Relaxed surfaces of BiTa3O9 (P-3m1)

Miller indices refer to the conventional cell with roughly a = 9.3 Å, c = 5.0 Å. A slab's termination, or an adsorbate's site, needn't be the most stable one. Unless it was free, the lattice is the bulk crystal's, which may come from another functional.

A (11-21) slab (8 Bi, 72 O and 24 Ta atoms), relaxed in r2SCAN:
104
Lattice="10.4876 0 0 -1.6717 10.3535 0 0 0 27.5634" pbc="T T F"
O 1.403 6.801 7.348
O 1.652 3.794 7.591
O 3.605 10.342 7.622
O 7.799 6.956 7.736
O 6.659 2.451 7.872
O 3.041 1.313 8.121
O 9.492 4.775 8.114
O 8.895 9.453 8.095
O 5.435 8.135 8.167
Ta 0.818 5.388 8.279
Ta 5.014 1.771 8.439
Ta 7.34 8.617 8.635
Bi 0.496 8.801 8.645
Bi 8.52 2.037 8.83
Ta 4.355 9.347 9.048
O 6.284 10.325 9.013
Ta 2.278 2.757 9.082
O 4.134 3.324 9.147
Ta 8.451 6.006 9.24
O -0.187 6.854 9.39
O 0.651 1.728 9.556
O 2.738 8.404 9.608
O 7.055 4.814 9.706
O 5.464 0.892 10.008
O 1.471 4.596 9.994
O 7.803 7.697 10.152
O 0.018 9.552 10.731
O 7.915 2.457 10.855
O 4.817 8.863 10.938
O 2.66 2.078 11.024
O 3.919 6.07 10.988
O 9.088 5.203 11.12
Ta 0.979 1.073 11.395
Ta 3.335 7.865 11.49
O 9.639 0.366 11.625
Ta 7.35 4.354 11.593
O 1.363 7.213 11.772
O 5.466 3.584 11.922
Bi 0.66 4.931 12.027
Bi 4.633 1.455 12.238
O 0.074 2.604 12.251
O 6.503 5.81 12.434
O 2.485 9.38 12.446
Ta 8.72 1.697 12.628
Ta 4.609 5.298 12.58
Ta 0.545 8.832 12.579
O 1.826 0.332 12.968
O 2.954 4.333 13.01
O 6.912 0.973 13.064
O -1.142 8.053 13.121
O 8.162 3.552 13.159
O 3.928 7.108 13.254
O 3.926 2.115 14.31
O 8.995 1.171 14.443
O -0.309 5.671 14.405
O 0.941 8.251 14.499
O 4.9 4.89 14.553
O 6.028 8.892 14.595
Ta -0.866 7.527 14.935
Ta 7.309 0.391 14.984
Ta 3.245 3.926 14.983
O 1.351 3.413 15.13
O 3.697 10.197 15.118
O 7.78 6.62 15.313
Bi 3.22 7.769 15.326
Bi 7.194 4.293 15.536
O 2.388 5.64 15.641
O 6.49 2.011 15.791
O 8.702 8.858 15.938
Ta 0.503 4.869 15.971
Ta 4.519 1.358 16.074
Ta 6.875 8.151 16.169
O 9.253 4.02 16.443
O 5.194 7.146 16.54
O 3.037 0.361 16.625
O 3.935 3.154 16.576
O -0.061 6.767 16.708
O 6.164 10.025 16.833
O 0.051 1.527 17.411
O 6.383 4.627 17.57
O 2.39 8.331 17.556
O 0.799 4.41 17.857
O 5.116 0.82 17.955
O 7.202 7.495 18.008
O 8.041 2.369 18.174
Ta 9.891 3.217 18.323
O 3.719 5.9 18.417
Ta 5.576 6.467 18.482
Ta 1.827 10.23 18.516
O -0.102 9.252 18.55
Bi -0.666 7.187 18.734
Bi 7.358 0.422 18.919
Ta 0.513 0.607 18.929
Ta 2.84 7.453 19.124
Ta 7.035 3.836 19.285
O 2.419 1.089 19.396
O 8.849 4.449 19.449
O 4.813 7.911 19.442
O 7.774 10.124 19.468
O 1.194 6.773 19.692
O 0.055 2.267 19.828
O 2.577 9.235 19.941
O 6.202 5.43 19.972
O 6.451 2.423 20.216

A (0001) slab (6 Bi, 54 O and 18 Ta atoms), relaxed in r2SCAN:
78
Lattice="9.2203 0 0 -4.6102 7.985 0 0 0 29.7666" pbc="T T F"
Bi 4.61 2.662 7.697
O -1.977 4.182 8.706
O 1.977 4.182 8.706
O 0 7.607 8.706
O 3.073 1.774 8.812
O 6.147 1.774 8.812
O 4.61 4.436 8.812
O 0 2.077 8.879
O -2.812 6.947 8.879
O 2.812 6.947 8.879
Ta -1.521 2.702 9.877
Ta 1.521 2.702 9.877
Ta -3.031 5.317 9.877
Ta 3.031 5.317 9.877
Ta -1.51 7.952 9.877
Ta 1.51 7.952 9.877
O 1.881 1.086 10.858
O 7.339 1.086 10.858
O 0 3.525 10.926
O 4.61 5.812 10.858
O -1.557 6.222 10.926
O 1.557 6.222 10.926
O 4.61 0.526 11.082
O 2.761 3.729 11.082
O 6.459 3.729 11.082
Bi 4.61 2.662 12.427
Bi 0 5.323 12.359
O 3.014 1.74 13.812
O 6.206 1.74 13.812
O -1.794 4.287 13.757
O 1.794 4.287 13.757
O 4.61 4.505 13.812
O 0 7.395 13.757
O 0 2.102 13.855
O -2.789 6.934 13.855
O 2.789 6.934 13.855
Ta 3.063 0 14.883
Ta 6.158 0 14.883
Ta -1.531 2.652 14.883
Ta 1.531 2.652 14.883
Ta -3.079 5.333 14.883
Ta 3.079 5.333 14.883
O 1.821 1.051 15.912
O 7.4 1.051 15.912
O 4.61 5.883 15.912
O 4.61 0.59 16.009
O 0 3.48 15.954
O 2.816 3.698 16.009
O 6.404 3.698 16.009
O -1.596 6.245 15.954
O 1.596 6.245 15.954
Bi 0 5.323 17.339
Bi 4.61 2.662 17.408
O -1.849 4.256 18.685
O 1.849 4.256 18.685
O 0 7.459 18.685
O 3.053 1.763 18.841
O 6.167 1.763 18.841
O 4.61 4.46 18.841
O 0 2.173 18.909
O -2.729 6.899 18.909
O 2.729 6.899 18.909
Ta 3.1 0.033 19.889
Ta 6.12 0.033 19.889
Ta 1.579 2.668 19.889
Ta 7.641 2.668 19.889
Ta 3.089 5.283 19.889
Ta 6.131 5.283 19.889
O 1.798 1.038 20.888
O 7.422 1.038 20.888
O 4.61 5.908 20.888
O 0 3.549 20.955
O -1.537 6.211 20.955
O 1.537 6.211 20.955
O 4.61 0.378 21.06
O 2.633 3.803 21.06
O 6.588 3.803 21.06
Bi 0 5.323 22.069

A (20-21) slab (8 Bi, 72 O and 24 Ta atoms), relaxed in r2SCAN:
104
Lattice="9.2203 0 0 4.6102 12.793 0 0 0 26.4398" pbc="T T F"
O 4.61 12.748 6.486
O 2.945 1.409 7.304
O 6.276 1.409 7.304
O 6.883 11.299 7.616
O 11.558 11.299 7.616
Ta 1.54 0.263 7.667
Ta 7.681 0.263 7.667
O 2.7 7.473 7.701
O 6.52 7.473 7.701
O 4.61 5.083 7.919
Bi 4.61 8.941 8.275
O 9.22 1.134 8.592
Bi 4.61 1.713 8.712
O 1.755 4.644 8.668
O 7.466 4.644 8.668
Ta 3.091 6.007 8.663
Ta 6.13 6.007 8.663
O 9.22 12.43 9.191
O 9.22 9.995 9.252
O 4.61 7.172 9.453
Ta 7.621 11.051 9.45
Ta 10.819 11.051 9.45
O 6.552 12.771 9.573
O 11.889 12.771 9.573
O 6.157 9.729 9.735
O 12.283 9.729 9.735
O 2.756 2.711 10.626
O 6.464 2.711 10.626
O 9.22 2.918 10.562
Ta 7.698 4.256 10.582
Ta 10.743 4.256 10.582
O 2.912 5.7 10.635
O 6.308 5.7 10.635
O 9.22 5.405 10.841
Bi 9.22 0.679 10.908
O 7.501 11.073 11.366
O 10.94 11.073 11.366
O 4.61 8.503 11.781
Ta 6.174 9.782 11.86
Ta 12.267 9.782 11.86
O 4.61 11.026 11.876
O 7.38 8.278 11.972
O 11.06 8.278 11.972
Bi 4.61 6.233 12.247
O 4.61 1.347 12.344
O 1.699 1.006 12.63
O 7.522 1.006 12.63
Ta 3.101 2.519 12.579
Ta 6.12 2.519 12.579
O 1.751 4.044 12.56
O 7.469 4.044 12.56
O 4.61 3.839 12.661
O 9.22 6.795 13.779
O 6.309 9.628 13.81
O 12.132 9.628 13.81
O 2.859 6.59 13.88
O 6.361 6.59 13.88
Ta 7.711 8.114 13.861
Ta 10.73 8.114 13.861
O 9.22 9.287 14.096
Bi 9.22 4.4 14.193
O 2.77 2.356 14.468
O 6.45 2.356 14.468
Ta 1.563 0.852 14.58
Ta 7.657 0.852 14.58
O 4.61 12.4 14.564
O 9.22 2.13 14.659
O 7.501 12.354 15.074
O 10.94 12.354 15.074
Bi 4.61 9.955 15.532
O 4.61 5.229 15.598
O 7.522 4.934 15.805
O 10.918 4.934 15.805
O 7.366 7.922 15.813
O 11.074 7.922 15.813
Ta 3.088 6.378 15.858
Ta 6.133 6.378 15.858
O 4.61 7.715 15.878
O 1.547 0.905 16.705
O 7.673 0.905 16.705
O 6.552 10.656 16.867
O 11.889 10.656 16.867
O 9.22 3.461 16.987
Ta 7.621 12.376 16.99
Ta 10.819 12.376 16.99
O 4.61 0.639 17.188
O 9.22 10.997 17.249
Bi 9.22 8.921 17.727
Ta 7.701 4.627 17.776
Ta 10.74 4.627 17.776
O 2.856 5.989 17.772
O 6.365 5.989 17.772
O 4.61 9.5 17.847
Bi 9.22 1.692 18.164
O 9.22 5.551 18.521
O 1.91 3.16 18.739
O 7.31 3.16 18.739
Ta 6.15 10.371 18.773
Ta 12.291 10.371 18.773
O 6.883 12.128 18.824
O 11.558 12.128 18.824
O 7.555 9.225 19.136
O 10.886 9.225 19.136
O 4.61 10.678 19.954

A (10-11) slab (6 Bi, 54 O and 18 Ta atoms), relaxed in r2SCAN:
78
Lattice="9.2203 0 0 4.6102 9.42 0 0 0 27.3389" pbc="T T F"
O 9.22 5.867 7.302
O 2.674 4.876 7.662
O 6.547 4.876 7.662
Ta 7.662 6.302 8.404
Ta 10.779 6.302 8.404
O 6.374 7.64 8.472
O 12.066 7.64 8.472
O 4.61 2.81 8.754
Bi 4.61 0.24 9.081
O 1.855 2.433 9.057
O 7.365 2.433 9.057
O 9.22 7.512 9.103
Ta 3.059 3.931 9.259
Ta 6.161 3.931 9.259
O 4.61 5.077 9.854
Bi 4.61 7.586 9.909
O 7.452 5.318 9.959
O 10.989 5.318 9.959
O 9.22 0.494 10.303
O 2.984 0.279 10.463
O 6.236 0.279 10.463
Ta 1.527 1.753 10.827
Ta 7.694 1.753 10.827
O 3.001 3.066 11.212
O 6.219 3.066 11.212
O 9.22 2.797 11.321
O 6.298 7.564 11.886
O 12.143 7.564 11.886
O 9.22 7.871 11.863
Ta 7.679 8.87 12.41
Ta 10.762 8.87 12.41
O 1.784 0.955 12.618
O 7.436 0.955 12.618
O 4.61 0.773 12.826
Bi 4.61 3.032 12.79
O 4.61 5.566 12.983
O 7.382 5.171 13.238
O 11.059 5.171 13.238
Ta 6.146 6.628 13.669
Ta 12.295 6.628 13.669
O 7.382 8.085 14.101
O 11.059 8.085 14.101
O 4.61 7.69 14.356
Bi 9.22 0.804 14.549
O 9.22 3.064 14.513
O 2.826 2.881 14.721
O 6.394 2.881 14.721
Ta 7.679 4.386 14.929
Ta 10.762 4.386 14.929
O 9.22 5.385 15.475
O 2.923 5.692 15.453
O 6.298 5.692 15.453
O 4.61 1.039 16.017
O 1.609 0.77 16.127
O 7.611 0.77 16.127
Ta 3.083 2.084 16.512
Ta 6.137 2.084 16.512
O 7.594 3.558 16.876
O 10.846 3.558 16.876
O 4.61 3.343 17.036
Bi 4.61 5.67 17.43
O 7.452 7.939 17.38
O 10.989 7.939 17.38
O 4.61 8.179 17.484
Ta 6.161 9.326 18.08
Ta 12.28 9.326 18.08
O 9.22 5.744 18.236
O 2.755 1.403 18.282
O 6.466 1.403 18.282
Bi 9.22 3.596 18.258
O 9.22 1.027 18.585
O 2.846 5.616 18.867
O 6.374 5.616 18.867
Ta 7.662 6.954 18.935
Ta 10.779 6.954 18.935
O 6.547 8.38 19.677
O 11.894 8.38 19.677
O 9.22 7.389 20.037

A (10-12) slab (10 Bi, 90 O and 30 Ta atoms), relaxed in r2SCAN:
130
Lattice="9.2203 0 0 0 16.7338 0 0 0 27.6482" pbc="T T F"
O 4.61 12.209 7.44
O 1.967 11.205 7.478
O 7.253 11.205 7.478
O 0 9.066 7.907
O 2.853 8.521 8.3
O 6.367 8.521 8.3
Bi 4.61 4.135 8.578
Ta 3.05 12.377 8.606
Ta 6.17 12.377 8.606
Ta 1.545 9.852 8.73
Ta 7.676 9.852 8.73
O 1.72 13.631 8.99
O 7.501 13.631 8.99
O 1.997 5.859 9.056
O 7.224 5.859 9.056
O 4.61 6.153 9.101
O 4.61 13.425 9.556
O 0 10.862 9.673
Ta 3.017 7.341 9.808
Ta 6.203 7.341 9.808
O 2.802 11.043 9.845
O 6.418 11.043 9.845
O 3.097 3.583 9.93
O 6.124 3.583 9.93
O 0 3.911 9.85
Bi 4.61 15.493 10.146
Bi 0 13.088 10.318
O 1.529 8.512 10.439
O 7.691 8.512 10.439
O 4.61 1.361 10.575
Ta 1.526 4.807 10.606
Ta 7.694 4.807 10.606
O 4.61 8.092 10.59
O 1.878 0.899 10.758
O 7.343 0.899 10.758
O 0 5.927 11.323
O 0 15.419 11.37
O 2.755 6.175 11.459
O 6.465 6.175 11.459
O 2.998 15.157 11.49
O 6.222 15.157 11.49
Ta 3.081 2.205 11.551
Ta 6.139 2.205 11.551
Bi 0 8.145 11.987
O 1.832 3.558 12.056
O 7.388 3.558 12.056
Ta 1.497 16.435 12.21
Ta 7.724 16.435 12.21
O 1.713 12.673 12.317
O 7.507 12.673 12.317
O 4.61 13.023 12.348
O 4.61 3.112 12.417
O 0 10.477 12.903
O 0 0.6 13.007
O 2.97 0.903 13.033
O 6.25 0.903 13.033
Bi 4.61 5.667 12.974
O 2.775 10.048 13.042
O 6.446 10.048 13.042
Ta 3.06 13.82 13.146
Ta 6.161 13.82 13.146
O 4.61 7.729 13.718
O 1.774 15.206 13.723
O 7.446 15.206 13.723
Ta 1.542 11.352 13.824
Ta 7.678 11.352 13.824
O 1.774 7.497 13.925
O 7.446 7.497 13.925
O 4.61 14.974 13.931
Ta 3.06 8.884 14.503
Ta 6.161 8.884 14.503
O 2.97 5.067 14.615
O 6.25 5.067 14.615
O 0 5.37 14.642
O 2.775 12.656 14.607
O 6.446 12.656 14.607
Bi 4.61 0.303 14.675
O 0 12.226 14.746
O 4.61 2.858 15.231
O 4.61 9.681 15.3
O 1.713 10.031 15.331
O 7.507 10.031 15.331
Ta 1.497 6.269 15.438
Ta 7.724 6.269 15.438
O 1.832 2.412 15.592
O 7.388 2.412 15.592
Bi 0 14.558 15.661
Ta 3.081 3.765 16.097
Ta 6.139 3.765 16.097
O 2.998 7.547 16.158
O 6.222 7.547 16.158
O 2.755 16.529 16.189
O 6.465 16.529 16.189
O 0 0.043 16.325
O 0 7.284 16.278
O 1.878 5.071 16.891
O 7.343 5.071 16.891
Ta 1.526 1.163 17.042
Ta 7.694 1.163 17.042
O 4.61 4.609 17.074
O 4.61 14.611 17.059
O 1.529 14.192 17.21
O 7.691 14.192 17.21
Bi 0 9.615 17.33
Bi 4.61 7.211 17.502
O 3.097 2.387 17.718
O 6.124 2.387 17.718
O 0 2.059 17.798
O 2.802 11.661 17.803
O 6.418 11.661 17.803
Ta 3.017 15.363 17.84
Ta 6.203 15.363 17.84
O 0 11.842 17.975
O 4.61 9.278 18.093
O 4.61 16.551 18.547
O 1.997 0.111 18.592
O 7.224 0.111 18.592
O 1.72 9.073 18.658
O 7.501 9.073 18.658
Ta 1.545 12.851 18.919
Ta 7.676 12.851 18.919
Ta 3.05 10.327 19.042
Ta 6.17 10.327 19.042
Bi 4.61 1.835 19.07
O 2.853 14.183 19.348
O 6.367 14.183 19.348
O 0 13.637 19.741
O 4.61 10.495 20.208
O 1.967 11.499 20.17
O 7.253 11.499 20.17

A (01-12) slab (10 Bi, 90 O and 30 Ta atoms), relaxed in r2SCAN:
130
Lattice="9.2203 0 0 0 16.7338 0 0 0 28.5592" pbc="T T F"
O 4.61 12.713 8.068
Bi 0 6.629 8.162
O 0 9.889 8.243
O 2.604 10.86 8.27
O 6.617 10.86 8.27
O 1.55 7.831 8.931
O 7.67 7.831 8.931
O 4.61 7.493 9.056
Ta 3.179 12.429 9.32
Ta 6.041 12.429 9.32
Ta 1.504 9.872 9.457
Ta 7.716 9.872 9.457
O 2.633 5.459 9.582
O 6.587 5.459 9.582
O 2.84 14.207 9.615
O 6.38 14.207 9.615
O 0 5.235 9.736
Ta 3.106 7.23 10.224
Ta 6.114 7.23 10.224
O 1.543 11.731 10.326
O 7.677 11.731 10.326
Bi 4.61 15.528 10.442
O 4.61 12.001 10.496
O 4.61 2.135 10.613
O 1.775 2.851 10.581
O 7.445 2.851 10.581
O 2.816 9.082 10.636
O 6.405 9.082 10.636
O 0 9.557 10.77
Ta 1.583 4.71 11.026
Ta 7.637 4.71 11.026
Bi 0 13.064 11.311
O 2.935 0.166 11.434
O 6.285 0.166 11.434
O 4.61 6.755 11.47
O 0 16.651 11.631
O 1.776 6.654 11.657
O 7.444 6.654 11.657
Ta 3.082 2.139 11.801
Ta 6.139 2.139 11.801
O 0 4.557 12.109
O 3.051 4.177 12.275
O 6.169 4.177 12.275
O 4.61 14.409 12.308
O 1.731 14.514 12.297
O 7.49 14.514 12.297
Bi 0 7.953 12.562
Ta 1.518 16.468 12.798
Ta 7.703 16.468 12.798
O 2.841 12.082 13.029
O 6.38 12.082 13.029
O 4.61 2.04 13.138
O 0 11.774 13.057
O 1.877 1.554 13.227
O 7.344 1.554 13.227
Bi 4.61 5.336 13.425
O 1.657 9.428 13.643
O 7.563 9.428 13.643
Ta 3.054 13.932 13.656
Ta 6.166 13.932 13.656
O 4.61 9.017 13.81
O 0 16.076 14.089
O 2.825 15.813 14.191
O 6.395 15.813 14.191
Ta 1.637 11.352 14.28
Ta 7.584 11.352 14.28
O 2.825 6.89 14.369
O 6.395 6.89 14.369
O 0 6.628 14.47
O 4.61 13.687 14.749
Ta 3.054 8.771 14.903
Ta 6.166 8.771 14.903
O 1.657 13.276 14.916
O 7.563 13.276 14.916
Bi 4.61 0.634 15.134
O 1.877 4.415 15.332
O 7.344 4.415 15.332
O 4.61 3.93 15.421
O 2.841 10.622 15.53
O 6.38 10.622 15.53
O 0 10.929 15.502
Ta 1.518 6.236 15.761
Ta 7.703 6.236 15.761
Bi 0 14.751 15.998
O 3.051 1.793 16.284
O 6.169 1.793 16.284
O 1.731 8.19 16.262
O 7.49 8.19 16.262
O 4.61 8.295 16.251
O 0 1.413 16.45
Ta 3.082 3.831 16.759
Ta 6.139 3.831 16.759
O 0 6.053 16.928
O 1.776 16.049 16.902
O 7.444 16.049 16.902
O 2.935 5.804 17.125
O 6.285 5.804 17.125
O 4.61 15.949 17.089
Bi 0 9.639 17.248
Ta 1.583 1.26 17.533
Ta 7.637 1.26 17.533
O 0 13.147 17.789
O 4.61 3.835 17.947
O 2.816 13.621 17.923
O 6.405 13.621 17.923
O 1.775 3.119 17.978
O 7.445 3.119 17.978
Bi 4.61 7.175 18.117
O 4.61 10.702 18.063
O 1.543 10.972 18.234
O 7.677 10.972 18.234
Ta 3.106 15.474 18.335
Ta 6.114 15.474 18.335
O 0 0.735 18.823
O 2.84 8.497 18.944
O 6.38 8.497 18.944
O 2.633 0.511 18.978
O 6.587 0.511 18.978
Ta 1.504 12.831 19.103
Ta 7.716 12.831 19.103
Ta 3.179 10.274 19.239
Ta 6.041 10.274 19.239
O 4.61 15.211 19.503
O 1.55 14.873 19.628
O 7.67 14.873 19.628
O 2.604 11.843 20.289
O 6.617 11.843 20.289
O 0 12.815 20.316
Bi 0 16.074 20.397
O 4.61 9.99 20.491

A (01-11) slab (6 Bi, 54 O and 18 Ta atoms), relaxed in r2SCAN:
78
Lattice="9.2203 0 0 -4.6102 9.42 0 0 0 28.8817" pbc="T T F"
O 0 6.244 8.072
O -1.968 4.509 8.757
O 1.968 4.509 8.757
O 4.61 3.588 8.941
O -1.702 8.124 9.168
O 1.702 8.124 9.168
Ta -1.427 6.307 9.356
Ta 1.427 6.307 9.356
Bi 4.61 0.177 9.569
Ta 3.096 3.814 10.106
Ta 6.125 3.814 10.106
O 2.888 1.837 10.159
O 6.332 1.837 10.159
O 0 1.616 10.426
O 3.097 5.928 10.441
O 6.123 5.928 10.441
O 0 6.189 10.603
Bi 4.61 7.373 11.095
O 4.61 3.887 11.473
Ta 1.5 1.736 11.616
Ta 7.72 1.736 11.616
O 1.817 3.603 11.594
O 7.403 3.603 11.594
O -2.84 9.153 11.638
O 2.84 9.153 11.638
O 0 9.006 11.672
O 0 1.647 12.964
O -1.774 6.97 13.021
O 1.774 6.97 13.021
O 2.881 1.485 13.119
O 6.339 1.485 13.119
Ta -1.552 8.914 13.086
Ta 1.552 8.914 13.086
O 4.61 6.627 13.152
Bi 4.61 3.02 13.646
O 0 8.997 14.213
O 2.946 4.611 14.387
O 6.275 4.611 14.387
Ta -2.972 6.628 14.441
Ta 2.972 6.628 14.441
O -2.946 8.645 14.495
O 2.946 8.645 14.495
O 0 4.26 14.668
Bi 0 0.817 15.235
O 4.61 6.629 15.729
O 1.729 2.352 15.763
O 7.491 2.352 15.763
Ta -1.552 4.342 15.796
Ta 1.552 4.342 15.796
O 4.61 2.189 15.918
O -1.774 6.286 15.86
O 1.774 6.286 15.86
O 2.84 4.103 17.244
O 6.38 4.103 17.244
O 0 4.25 17.209
O 2.793 0.233 17.288
O 6.427 0.233 17.288
Ta 3.11 2.101 17.266
Ta 6.11 2.101 17.266
O 4.61 9.369 17.409
Bi 4.61 5.883 17.787
O 0 7.067 18.279
O -3.097 7.328 18.441
O 3.097 7.328 18.441
O 4.61 2.221 18.456
O 1.722 2 18.723
O 7.498 2 18.723
Ta 1.515 0.022 18.776
Ta 7.706 0.022 18.776
Bi 0 3.659 19.313
Ta -1.427 6.949 19.526
Ta 1.427 6.949 19.526
O -1.702 5.132 19.714
O 1.702 5.132 19.714
O 0 0.248 19.941
O -1.968 8.748 20.124
O 1.968 8.748 20.124
O 0 7.012 20.81
